Relaxed structures from a DFT study of RhHF5 adsorbed on Al/Rh-terminated RhAl(110)

They can include metastable forms and reference structures, such as a clean host or a free molecule. Learned potentials proposed many of the starting structures, and made any amorphous part.

A slab (Al32F5HRh33), relaxed in rev-vdW-DF2 with the first 32 atoms held:
71
Lattice="10.3569 0 0 -3.4523 9.7646 0 0 0 22.5" pbc="T T F"
Rh 0.863 1.221 6
Al 3.452 1.221 6
Rh 6.042 1.221 6
Al 8.631 1.221 6
Al 0 3.662 6
Rh 2.589 3.662 6
Al 5.178 3.662 6
Rh 7.768 3.662 6
Rh -0.863 6.103 6
Al 1.726 6.103 6
Rh 4.315 6.103 6
Al 6.905 6.103 6
Al -1.726 8.544 6
Rh 0.863 8.544 6
Al 3.452 8.544 6
Rh 6.042 8.544 6
Al 0 0 8.114
Rh 2.589 0 8.114
Al 5.178 0 8.114
Rh 7.768 0 8.114
Rh -0.863 2.441 8.114
Al 1.726 2.441 8.114
Rh 4.315 2.441 8.114
Al 6.905 2.441 8.114
Al -1.726 4.882 8.114
Rh 0.863 4.882 8.114
Al 3.452 4.882 8.114
Rh 6.042 4.882 8.114
Rh -2.589 7.324 8.114
Al 0 7.324 8.114
Rh 2.589 7.324 8.114
Al 5.179 7.324 8.114
Rh 0.841 1.235 10.175
Al 3.455 1.207 10.214
Rh 6.035 1.216 10.22
Al 8.624 1.217 10.232
Al -0.012 3.671 10.23
Rh 2.588 3.67 10.202
Al 5.167 3.681 10.243
Rh 7.77 3.665 10.177
Rh -0.88 6.114 10.184
Al 1.692 6.068 10.177
Rh 4.321 6.098 10.16
Al 6.895 6.118 10.244
Al -1.714 8.541 10.246
Rh 0.873 8.546 10.234
Rh 6.053 8.54 10.202
Al 3.48 8.556 10.214
Rh 2.629 7.211 12.113
Rh 2.54 0.041 12.198
Rh 4.212 2.467 12.181
Rh 9.475 2.452 12.245
Rh 0.807 4.928 12.211
Rh 6.061 4.917 12.228
Rh 4.327 9.756 12.223
Rh -2.576 7.335 12.263
Al 1.667 2.484 12.364
Al 6.909 2.464 12.351
Al -1.722 4.92 12.422
Al 6.899 9.763 12.414
Al 3.486 4.867 12.702
Al 1.832 9.706 12.659
Al 5.193 7.333 12.819
Al 0.044 7.416 12.779
H 2.463 6.657 13.8
F 4.913 1.143 13.906
F 3.305 4.508 14.355
F 4.75 7.779 14.508
F 0.482 7.961 14.466
Rh 2.637 8.129 14.542
F 2.784 9.171 16.143

A slab (Al32F5HRh33), relaxed in rev-vdW-DF2 with the first 32 atoms held:
71
Lattice="10.3569 0 0 -3.4523 9.7646 0 0 0 22.5" pbc="T T F"
Rh 0.863 1.221 6
Al 3.452 1.221 6
Rh 6.042 1.221 6
Al 8.631 1.221 6
Al 0 3.662 6
Rh 2.589 3.662 6
Al 5.178 3.662 6
Rh 7.768 3.662 6
Rh -0.863 6.103 6
Al 1.726 6.103 6
Rh 4.315 6.103 6
Al 6.905 6.103 6
Al -1.726 8.544 6
Rh 0.863 8.544 6
Al 3.452 8.544 6
Rh 6.042 8.544 6
Al 0 0 8.114
Rh 2.589 0 8.114
Al 5.178 0 8.114
Rh 7.768 0 8.114
Rh -0.863 2.441 8.114
Al 1.726 2.441 8.114
Rh 4.315 2.441 8.114
Al 6.905 2.441 8.114
Al -1.726 4.882 8.114
Rh 0.863 4.882 8.114
Al 3.452 4.882 8.114
Rh 6.042 4.882 8.114
Rh -2.589 7.324 8.114
Al 0 7.324 8.114
Rh 2.589 7.324 8.114
Al 5.179 7.324 8.114
Rh 0.878 1.212 10.178
Al 3.465 1.234 10.224
Rh 6.04 1.226 10.192
Al 0.004 3.656 10.228
Rh 2.596 3.667 10.185
Al 5.18 3.662 10.243
Rh 7.76 3.655 10.188
Rh -0.856 6.096 10.182
Al 1.717 6.116 10.244
Rh 4.317 6.092 10.181
Al 6.91 6.097 10.231
Al -1.739 8.541 10.241
Rh 0.851 8.548 10.189
Rh 6.043 8.537 10.194
Al 3.455 8.555 10.237
Al 8.652 1.201 10.268
Rh -0.866 2.449 12.248
Rh 4.314 2.449 12.243
Rh 0.873 4.88 12.237
Rh 6.032 4.891 12.246
Rh -2.466 7.241 12.194
Rh 2.596 7.331 12.233
Rh 2.618 0.011 12.252
Rh 7.782 0.011 12.275
Al 1.69 2.413 12.388
Al 6.908 2.435 12.424
Al -1.696 4.868 12.407
Al 3.446 4.884 12.403
Al 5.178 7.362 12.356
Al 1.728 9.746 12.425
Al 0.066 7.328 12.825
Al 10.143 0.292 13.396
H 2.792 0.49 13.86
F 7.009 8.35 14.021
F -0.135 7.498 14.597
Rh -1.44 9.079 14.899
F 0.547 0.798 14.96
F 3.451 0.121 15.841
F -2.15 8.188 16.444
